Relaxed crystal structures

Zr2TaC3 (I4/mmm), relaxed in r2SCAN:
{"group": "I4/mmm", "cell": {"a": 3.271, "c": 13.836}, "sites": [["Zr", "4e", 0, 0, 0.3345], ["Ta", "2a", 0, 0, 0], ["C", "2b", 0, 0, 0.5], ["C", "4e", 0, 0, 0.1614]]}

Zr2TaC3 (C2/m), relaxed in r2SCAN:
{"group": "C2/m", "cell": {"a": 5.652, "b": 9.792, "c": 5.665, "beta": 109.41}, "sites": [["Zr", "2a", 0, 0, 0], ["Zr", "2d", 0, 0.5, 0.5], ["Zr", "4g", 0, 0.334, 0], ["Ta", "4h", 0, 0.1668, 0.5], ["C", "4i", 0.2388, 0, 0.739], ["C", "8j", 0.2494, 0.1703, 0.2598]]}
